Relaxed structures from a DFT study of one added water molecule (whole or as two hydroxyls) in amorphous In-Zn oxide (In:Zn = 5:1)

They can include metastable forms and reference structures, such as a clean host or a free molecule. Learned potentials proposed many of the starting structures, and made any amorphous part.

A periodic cell (H2In60O103Zn12), relaxed in r2SCAN:
177
Lattice="13.2377 0 0 0 13.2377 0 0 0 13.2377" pbc="T T T"
O 11.612 1.008 0.117
O 12.129 4.357 0.062
In 2.848 4.747 0.319
O 11.176 7.22 0.309
O 0.551 8.436 0.258
In 5.413 8.115 0.373
O 4.919 11.76 0.432
O 6.625 1.381 0.513
In 13.207 6.303 0.492
In 6.852 12.617 0.747
O 3.526 8.97 0.834
O 3.594 1.207 0.859
In 13.019 2.576 0.956
O 7.399 4.163 0.991
In 9.005 7.222 1.046
In 11.992 9.232 1.068
O 8.956 11.957 1.052
O 4.529 3.652 1.226
In 10.07 0.604 1.453
In 5.735 5.329 1.582
O 1.995 6.174 1.609
O 6.849 7.099 1.586
Zn 0.576 12.037 1.562
O 1.68 3.411 1.703
O 6.132 9.667 1.81
O 0.437 0.811 2.127
O 12.373 11.012 2.194
O 2.502 11.778 2.178
In 6.886 2.647 2.266
In 4.426 10.84 2.33
H 1.317 0.998 2.512
O 11.604 2.811 2.544
O 9.372 5.749 2.511
O 12.888 5.733 2.541
In 2.77 7.898 2.511
O 8.958 8.724 2.531
In 3.49 2.337 2.567
O 8.524 1.487 2.691
In 11.103 4.769 2.837
In 8.08 10.544 2.767
O 6.839 12.18 2.792
O 4.458 6.606 2.937
O 11.74 8.276 2.851
In 1.434 4.717 3.304
O 10.864 0.252 3.371
In 5.946 8.182 3.353
O 5.398 1.727 3.456
O 6.33 4.427 3.478
O 4.069 9.236 3.744
In 12.605 1.481 3.923
O 1.441 8.619 3.909
O 2.395 1.248 3.98
In 11.684 11.651 4.033
In 8.055 5.516 4.075
In 13.054 7.317 4.124
O 3.334 3.945 4.154
In 10.211 8.633 4.165
In 2.429 12.451 4.185
O 9.714 10.735 4.256
O 4.558 11.985 4.255
In 6.231 0.047 4.425
In 9.364 1.748 4.497
O 6.991 9.595 4.597
O 0.503 3.167 4.729
O 0.095 12.897 4.69
In 4.664 5.548 4.829
O 11.372 5.336 4.857
O 1.182 5.975 4.896
O 6.491 6.798 4.861
O 8.805 3.799 5.008
Zn 5.371 2.659 5.201
O 9.131 7.109 5.243
O 11.232 2.225 5.403
Zn 5.599 10.733 5.432
In 2.688 9.222 5.537
O 11.788 8.226 5.567
O 7.098 1.674 5.664
In 2.324 2.602 5.695
O 1.964 11.201 5.711
O 9.441 0.204 5.948
In 12.337 3.935 6.072
In 7.546 8.217 6.102
O 6.975 12.084 6.083
O 3.646 6.978 6.158
O 11.678 11.134 6.169
O 5.634 4.27 6.276
In 9.354 11.358 6.281
O 4.124 1.77 6.437
In 10.706 6.471 6.508
O 4.529 9.759 6.65
In 0.377 12.367 6.719
In 7.785 3.691 6.811
In 1.739 6.108 6.868
O 8.942 9.466 7.027
O 2.591 4.198 7.099
O 1.292 8.391 7.118
O 1.297 1.143 7.156
In 10.652 1.373 7.236
O 12.714 5.635 7.207
In 12.524 9.442 7.235
In 7.638 0.463 7.335
Zn 4.826 7.868 7.408
Zn 3.162 0.74 7.795
O 9.258 5.172 7.78
O 6.684 7.467 7.808
O 8.863 2.201 7.915
O 11.76 3.051 7.989
O 12.081 0.16 8.083
In 4.464 3.772 8.075
O 11.249 7.764 8.082
O 0.627 10.925 8.188
O 9.092 12.248 8.297
Zn 4.463 10.71 8.372
O 6.735 4.012 8.661
O 3.362 12.296 8.758
In 0.089 1.835 8.869
In 9.647 8.949 8.903
In 7.591 5.967 8.957
O 1.343 6.453 9
O 4.084 8.791 9.007
Zn 10.225 3.846 9.129
In 12.483 6.396 9.142
O 11.307 10.174 9.099
O 3.915 2.024 9.179
In 2.047 8.438 9.158
O 6.822 0.721 9.315
In 11.014 12.218 9.45
O 4.207 5.308 9.564
O 5.749 11.48 9.689
Zn 4.889 0.233 9.767
Zn 7.341 2.555 9.876
O 1.126 3.497 9.89
In 1.611 11.695 9.949
O 9.088 7.222 9.981
In 7.794 12.06 10.021
O 1.273 0.546 10.147
O 11.454 4.991 10.329
Zn 4.721 7.573 10.438
O 8.541 10.006 10.391
In 2.353 5.353 10.479
O 11.899 1.828 10.628
O 9.129 3.115 10.625
O 6.422 6.567 10.615
O 1.121 9.637 10.577
O 12.669 11.888 10.722
O 12.133 7.677 10.78
In 2.544 2.082 10.866
In 12.313 9.759 10.972
O 9.673 12.718 11.026
O 2.872 7.502 11.084
Zn 5.29 4.977 11.291
In 7.669 8.17 11.271
In 12.861 3.717 11.427
O 4.101 0.641 11.544
Zn 10.142 1.439 11.482
O 6.387 3.346 11.529
In 10.598 6.53 11.61
O 3.119 10.977 11.639
O 5.679 8.914 11.723
In 5.223 10.952 11.663
O 3.539 3.718 11.819
In 13.028 0.355 11.911
O 7.198 11.744 12.086
O 1.171 5.303 12.203
O 0.868 2.175 12.395
In 8.293 3.915 12.43
In 2.223 9.07 12.381
O 8.826 5.949 12.483
In 9.211 10.83 12.465
O 11.187 10.194 12.642
In 4.965 2.228 12.791
O 4.728 6.081 13.033
O 8.522 8.854 12.98
O 1.059 12.303 12.972
O 9.054 1.875 13.104
H 8.091 1.603 13.211
In 3.062 12.701 13.193

A periodic cell (H2In60O103Zn12), relaxed in HSE06:
177
Lattice="13.2377 0 0 0 13.2377 0 0 0 13.2377" pbc="T T T"
O 11.61 1.025 0.107
O 12.176 4.364 0.052
O 0.56 8.431 0.227
In 2.845 4.733 0.325
O 11.2 7.221 0.312
In 5.426 8.113 0.395
O 6.624 1.358 0.525
In 13.22 6.294 0.509
O 4.928 11.767 0.452
O 3.615 1.214 0.847
In 6.863 12.599 0.79
O 3.53 8.946 0.864
In 13.034 2.577 0.952
O 7.363 4.156 0.967
In 12.016 9.227 1.048
O 8.974 11.988 1.028
In 9.006 7.23 1.054
O 4.519 3.664 1.22
In 10.063 0.634 1.444
Zn 0.554 12.085 1.527
In 5.738 5.329 1.588
O 1.993 6.156 1.622
O 6.846 7.108 1.599
O 1.681 3.419 1.71
O 6.123 9.681 1.856
O 0.409 0.832 2.147
O 2.463 11.757 2.14
O 12.386 11.004 2.165
In 6.887 2.644 2.256
In 4.33 10.75 2.266
In 3.489 2.34 2.55
O 11.651 2.854 2.537
O 9.379 5.773 2.532
In 2.789 7.841 2.538
O 8.964 8.759 2.528
H 1.263 1.021 2.593
O 12.883 5.734 2.558
O 8.632 1.675 2.654
O 11.769 8.29 2.841
In 11.097 4.776 2.857
In 8.069 10.554 2.859
O 7.008 12.289 2.86
O 4.476 6.585 2.956
O 10.833 0.235 3.346
In 1.409 4.686 3.325
O 5.395 1.738 3.438
In 5.94 8.176 3.376
O 6.337 4.435 3.474
O 4.056 9.194 3.756
O 2.35 1.241 3.905
In 12.522 1.487 3.922
O 1.458 8.588 3.913
In 11.683 11.66 3.978
In 8.056 5.52 4.086
In 13.067 7.317 4.117
In 10.237 8.617 4.139
O 4.524 11.923 4.12
In 2.433 12.461 4.127
O 3.315 3.929 4.156
O 9.751 10.705 4.303
In 6.108 0.036 4.44
In 9.24 1.738 4.553
O 6.969 9.597 4.628
O 0.037 12.92 4.689
O 0.474 3.135 4.769
In 4.687 5.506 4.83
O 11.347 5.309 4.876
O 1.163 5.957 4.904
O 6.511 6.797 4.869
O 8.766 3.836 5.059
Zn 5.369 2.611 5.229
O 9.155 7.135 5.248
O 11.144 2.219 5.4
Zn 5.518 10.717 5.409
In 2.647 9.259 5.53
O 7.142 1.658 5.611
O 11.811 8.215 5.556
In 2.318 2.558 5.672
O 1.945 11.235 5.653
O 9.409 0.135 5.954
In 12.296 3.91 6.081
In 7.579 8.232 6.106
O 11.737 11.102 6.149
O 3.667 6.874 6.189
O 6.652 12.176 6.162
O 4.073 1.555 6.255
O 5.607 4.21 6.301
In 9.574 11.319 6.359
In 10.727 6.483 6.504
O 4.457 9.742 6.643
In 0.373 12.388 6.691
In 7.781 3.698 6.847
In 1.756 6.055 6.86
O 2.609 4.141 7.093
O 1.316 8.401 7.124
O 8.953 9.477 7.064
O 1.278 1.131 7.166
In 10.608 1.364 7.234
O 12.707 5.606 7.219
In 12.567 9.429 7.232
In 7.606 0.405 7.307
Zn 4.819 7.859 7.388
Zn 3.169 0.721 7.762
O 9.268 5.186 7.808
O 6.693 7.465 7.781
O 8.809 2.157 7.886
O 11.737 3.026 7.982
O 12.036 0.161 8.075
In 4.463 3.839 8.118
O 11.276 7.779 8.067
O 0.629 10.955 8.154
O 9.091 12.224 8.301
Zn 4.477 10.705 8.382
O 6.741 4.053 8.674
O 3.366 12.291 8.775
In 0.074 1.83 8.864
In 9.679 8.952 8.926
In 7.606 6 8.959
O 1.355 6.451 8.987
O 4.097 8.777 9.005
O 3.929 2.041 9.112
In 12.495 6.409 9.133
O 11.32 10.19 9.095
Zn 10.252 3.884 9.152
In 2.07 8.427 9.16
O 6.829 0.702 9.309
In 11.017 12.224 9.47
O 4.2 5.333 9.598
O 5.757 11.465 9.722
Zn 4.898 0.226 9.761
Zn 7.353 2.551 9.859
O 1.134 3.502 9.888
In 1.594 11.714 9.916
O 9.096 7.242 9.992
In 7.798 12.059 10.037
O 1.279 0.564 10.131
O 11.491 5.016 10.341
O 8.56 10.012 10.404
In 2.349 5.371 10.494
Zn 4.731 7.592 10.456
O 1.141 9.658 10.547
O 11.917 1.845 10.627
O 9.134 3.127 10.614
O 6.443 6.593 10.616
O 12.116 7.702 10.75
O 12.68 11.904 10.72
In 2.561 2.097 10.83
In 12.333 9.773 10.961
O 9.674 12.729 11.012
O 2.87 7.523 11.085
Zn 5.303 4.988 11.319
In 7.675 8.2 11.265
In 12.887 3.721 11.428
O 4.097 0.674 11.524
Zn 10.146 1.447 11.477
O 6.393 3.345 11.528
In 10.62 6.544 11.621
O 3.139 10.962 11.685
In 5.238 10.953 11.69
O 3.541 3.714 11.818
O 5.691 8.919 11.759
In 13.038 0.385 11.899
O 7.206 11.737 12.109
O 1.199 5.319 12.213
O 0.877 2.19 12.388
In 8.294 3.915 12.426
In 2.233 9.079 12.381
O 8.879 5.923 12.507
In 9.219 10.828 12.489
O 11.192 10.175 12.622
In 4.979 2.229 12.793
O 1.076 12.361 12.95
O 4.738 6.094 13.048
O 8.542 8.837 12.972
O 9.037 1.89 13.078
H 8.087 1.601 13.196
In 3.074 12.721 13.183

A periodic cell (H2In60O103Zn12), relaxed in r2SCAN:
177
Lattice="13.2377 0 0 0 13.2377 0 0 0 13.2377" pbc="T T T"
O 9.618 1.91 0.05
O 12.157 4.428 0.107
In 2.951 5.001 0.319
O 11.176 7.281 0.312
In 13.234 6.505 0.412
In 5.525 8.179 0.405
O 5.018 11.856 0.441
O 12.306 0.909 0.62
O 6.619 1.526 0.58
In 6.987 12.796 0.726
O 3.524 1.34 0.839
O 3.612 9.077 0.832
In 0.049 2.785 0.917
In 9.02 7.206 1.011
O 9.034 11.964 1.021
In 11.789 9.379 1.089
In 10.447 0.283 1.206
O 2.002 6.628 1.229
O 4.631 3.716 1.28
O 7.647 4.088 1.287
H 9.97 2.768 1.376
In 5.864 5.351 1.641
O 1.834 3.732 1.672
O 6.95 7.106 1.715
Zn 0.852 11.758 1.761
H 8.908 3.762 1.947
O 6.194 9.595 1.857
O 12.294 11.286 2.094
O 9.806 3.285 2.24
O 9.395 8.986 2.189
In 6.661 2.605 2.425
In 4.622 10.969 2.404
O 2.676 11.914 2.391
O 12.978 5.968 2.535
In 2.863 7.998 2.537
In 3.364 2.434 2.569
O 9.51 6.046 2.687
In 8.106 10.492 2.712
O 6.756 12.035 2.667
O 12.563 3.201 2.801
In 11.221 4.894 2.78
O 11.973 8.576 2.917
O 4.454 6.602 2.96
O 10.923 0.497 3.224
O 7.952 1.189 3.22
O 5.146 1.652 3.549
In 1.179 4.595 3.47
In 5.93 8.145 3.455
O 6.316 4.476 3.56
O 1.887 1.404 3.741
O 4.163 9.318 3.788
O 1.544 8.863 3.88
In 12.903 1.577 4.036
In 11.593 11.783 4.006
In 8.121 5.527 4.135
In 13.228 7.512 4.123
In 10.281 8.638 4.069
O 3.232 3.902 4.243
O 9.724 10.757 4.236
In 9.546 1.819 4.296
O 4.78 12.056 4.349
In 6.532 0.082 4.362
In 2.818 12.864 4.37
O 7.11 9.55 4.569
O 13.194 12.917 4.702
In 4.676 5.447 4.838
O 1.361 6.143 4.81
O 11.322 5.272 4.872
O 8.737 3.735 5.025
O 6.533 6.767 4.96
O 0.516 3.331 5.116
O 9.192 7.211 5.224
O 11.306 2.177 5.401
Zn 5.084 2.376 5.379
In 2.72 9.524 5.516
Zn 5.75 10.757 5.48
O 11.85 8.245 5.552
O 2.091 11.508 5.736
O 9.428 0.246 5.854
In 2.27 2.666 5.88
O 3.678 1.118 5.979
O 6.783 1.623 5.989
O 7.166 12.022 6.063
In 12.144 3.928 6.23
In 7.62 8.241 6.157
O 11.663 11.148 6.188
O 5.488 4.055 6.298
O 3.769 6.801 6.256
In 9.369 11.373 6.291
In 10.774 6.549 6.468
O 4.591 9.793 6.645
In 0.343 12.41 6.703
In 7.661 3.544 6.777
In 1.785 6.125 6.83
O 1.39 8.479 7.035
O 8.999 9.489 7.107
O 1.204 1.17 7.242
In 10.627 1.286 7.218
O 2.637 4.212 7.236
O 12.745 5.659 7.209
In 12.551 9.48 7.258
In 7.676 0.418 7.398
Zn 4.868 7.865 7.382
Zn 3.071 0.623 7.778
O 9.286 5.175 7.761
O 8.874 2.201 7.931
O 6.736 7.515 7.86
O 11.682 2.975 8.08
O 11.313 7.799 8.079
O 12.059 0.14 8.168
In 4.513 3.948 8.209
O 0.644 10.97 8.157
O 9.171 12.296 8.323
Zn 4.538 10.698 8.409
O 6.736 4.043 8.679
O 3.412 12.274 8.812
In 7.672 5.972 8.935
In 0.046 1.806 8.963
O 3.938 2.033 9.005
O 1.361 6.505 8.957
O 4.137 8.79 8.99
In 9.753 8.964 8.967
Zn 10.136 3.807 9.114
In 2.099 8.467 9.092
In 12.49 6.381 9.155
O 11.422 10.137 9.27
O 6.837 0.738 9.377
O 4.227 5.435 9.649
In 11.13 12.168 9.592
O 5.813 11.488 9.709
Zn 4.907 0.242 9.759
Zn 7.316 2.579 9.919
O 1.132 3.525 9.878
O 9.134 7.228 10.028
In 1.634 11.699 9.952
In 7.853 12.114 10.041
O 1.348 0.568 10.196
O 11.435 4.937 10.304
Zn 4.72 7.552 10.42
O 8.543 10.035 10.377
In 2.332 5.424 10.485
O 1.218 9.648 10.512
O 6.461 6.57 10.582
O 9.104 3.03 10.671
O 11.987 1.785 10.809
In 2.616 2.172 10.806
O 12.129 7.587 10.824
O 12.799 11.869 10.877
O 2.89 7.519 11.112
In 7.603 8.233 11.137
O 9.721 12.756 11.06
In 12.472 9.648 11.191
Zn 10.136 1.466 11.424
In 12.877 3.763 11.437
Zn 5.376 5.04 11.357
O 4.147 0.755 11.521
O 6.437 3.397 11.62
In 10.572 6.432 11.633
O 5.646 8.938 11.708
O 3.163 11.049 11.651
In 5.26 10.991 11.692
O 3.583 3.84 11.833
In 13.233 0.358 12.038
O 7.241 11.79 12.105
O 1.125 5.349 12.165
O 1.021 2.262 12.38
In 2.3 9.126 12.391
In 9.111 10.738 12.463
In 8.354 3.635 12.615
O 8.918 5.714 12.611
O 11.078 10.247 12.607
In 4.955 2.309 12.831
O 8.353 8.771 12.938
O 4.887 6.14 13.095
O 0.335 8.79 13.155
O 1.196 12.299 13.189
In 3.171 12.767 13.222

A periodic cell (H2In60O103Zn12), relaxed in HSE06:
177
Lattice="13.2377 0 0 0 13.2377 0 0 0 13.2377" pbc="T T T"
O 9.611 1.956 0.028
O 12.208 4.414 0.086
In 2.945 4.965 0.329
O 11.22 7.267 0.303
In -0.001 6.444 0.45
In 5.478 8.147 0.416
O 5.02 11.835 0.442
O 12.272 0.902 0.588
O 6.596 1.487 0.603
In 6.986 12.768 0.719
O 3.548 1.327 0.848
O 3.575 9.012 0.812
In 0.032 2.763 0.916
In 9.035 7.198 1.03
O 9.047 11.988 0.996
In 11.904 9.372 1.071
In 10.401 0.343 1.185
O 4.618 3.713 1.291
O 7.614 4.068 1.256
O 1.978 6.532 1.331
H 9.953 2.798 1.359
In 5.865 5.338 1.633
O 1.817 3.69 1.683
O 6.928 7.101 1.663
Zn 0.901 11.767 1.77
H 8.903 3.766 1.944
O 6.159 9.579 1.863
O 9.783 3.292 2.227
O 12.38 11.213 2.162
O 9.286 8.924 2.279
In 6.655 2.597 2.418
In 4.63 10.972 2.423
O 2.713 11.914 2.424
In 2.867 7.976 2.536
In 3.358 2.417 2.57
O 12.947 5.925 2.566
O 9.484 5.99 2.677
O 6.774 12.028 2.666
O 12.523 3.171 2.784
In 11.201 4.868 2.85
In 8.076 10.47 2.751
O 11.925 8.493 2.867
O 4.465 6.602 2.966
O 10.886 0.494 3.197
O 7.939 1.208 3.249
In 5.925 8.137 3.447
O 5.145 1.65 3.548
O 6.321 4.472 3.547
In 1.202 4.613 3.454
O 1.885 1.393 3.75
O 4.151 9.312 3.782
O 1.548 8.835 3.87
In 12.896 1.603 4.046
In 11.571 11.809 3.988
In 8.122 5.513 4.148
In 13.222 7.514 4.102
In 10.292 8.655 4.079
O 3.224 3.905 4.236
O 9.728 10.761 4.238
In 9.539 1.803 4.316
In 6.541 0.079 4.363
O 4.797 12.065 4.355
In 2.847 12.879 4.381
O 7.081 9.536 4.583
O 13.119 12.961 4.728
In 4.693 5.43 4.828
O 1.314 6.133 4.827
O 11.273 5.246 4.916
O 6.553 6.761 4.933
O 8.7 3.721 5.043
O 0.509 3.345 5.096
O 9.212 7.214 5.225
O 11.292 2.2 5.4
Zn 5.074 2.351 5.38
O 11.863 8.249 5.529
In 2.698 9.56 5.491
Zn 5.752 10.759 5.497
O 2.047 11.525 5.692
O 9.448 0.243 5.869
In 2.255 2.677 5.867
O 3.645 1.131 5.986
O 6.762 1.591 6.011
O 7.184 12.023 6.049
In 7.641 8.23 6.141
In 12.16 3.937 6.242
O 11.654 11.139 6.179
O 5.469 4.033 6.298
O 3.782 6.751 6.258
In 9.382 11.37 6.3
In 10.781 6.566 6.478
O 4.552 9.813 6.638
In 0.316 12.437 6.69
In 7.624 3.506 6.776
In 1.796 6.125 6.822
O 1.407 8.506 7.038
O 8.992 9.49 7.111
O 1.179 1.184 7.248
In 10.62 1.32 7.217
O 2.622 4.206 7.229
O 12.73 5.672 7.219
In 12.559 9.497 7.236
Zn 4.858 7.881 7.347
In 7.684 0.398 7.404
Zn 3.046 0.654 7.799
O 9.316 5.218 7.793
O 6.731 7.497 7.811
O 8.854 2.188 7.915
O 11.687 2.989 8.079
O 11.334 7.844 8.059
O 0.614 11.007 8.133
O 12.028 0.165 8.172
In 4.495 3.949 8.202
O 9.144 12.274 8.326
Zn 4.529 10.7 8.425
O 6.74 4.061 8.659
O 3.401 12.281 8.81
In 7.673 5.992 8.915
O 1.365 6.512 8.948
In 0.038 1.812 8.973
O 3.935 2.045 9.01
O 4.143 8.784 8.977
In 9.757 8.983 8.967
Zn 10.165 3.872 9.124
In 12.494 6.421 9.147
In 2.113 8.463 9.088
O 11.405 10.165 9.284
O 6.847 0.726 9.377
In 11.125 12.185 9.59
O 4.222 5.406 9.661
O 5.808 11.488 9.737
Zn 4.913 0.242 9.77
Zn 7.333 2.587 9.9
O 1.145 3.528 9.89
In 1.615 11.716 9.916
O 9.136 7.249 10.015
In 7.855 12.103 10.056
O 1.353 0.579 10.189
O 11.479 4.981 10.32
Zn 4.742 7.57 10.418
O 8.553 10.034 10.395
In 2.336 5.442 10.484
O 1.22 9.67 10.476
O 6.476 6.581 10.572
O 9.114 3.065 10.654
O 12.005 1.806 10.808
In 2.619 2.178 10.814
O 12.109 7.637 10.789
O 12.807 11.89 10.868
O 9.725 12.778 11.04
O 2.898 7.541 11.084
In 7.635 8.22 11.17
In 12.475 9.675 11.167
Zn 10.143 1.497 11.405
In 12.905 3.769 11.433
Zn 5.376 5.03 11.356
O 4.146 0.768 11.526
O 6.449 3.39 11.623
In 10.592 6.471 11.632
O 5.684 8.923 11.743
O 3.184 11.034 11.655
In 5.277 10.964 11.708
O 3.589 3.813 11.851
In 0.007 0.363 12.039
O 7.257 11.761 12.115
O 1.169 5.364 12.175
O 1.02 2.256 12.385
In 2.307 9.141 12.356
In 9.152 10.733 12.472
In 8.36 3.674 12.593
O 8.952 5.73 12.61
O 11.126 10.256 12.631
In 4.965 2.309 12.842
O 8.466 8.756 12.924
O 4.857 6.116 13.096
O 0.383 8.775 13.143
O 1.226 12.341 13.205
In 3.2 12.777 13.199
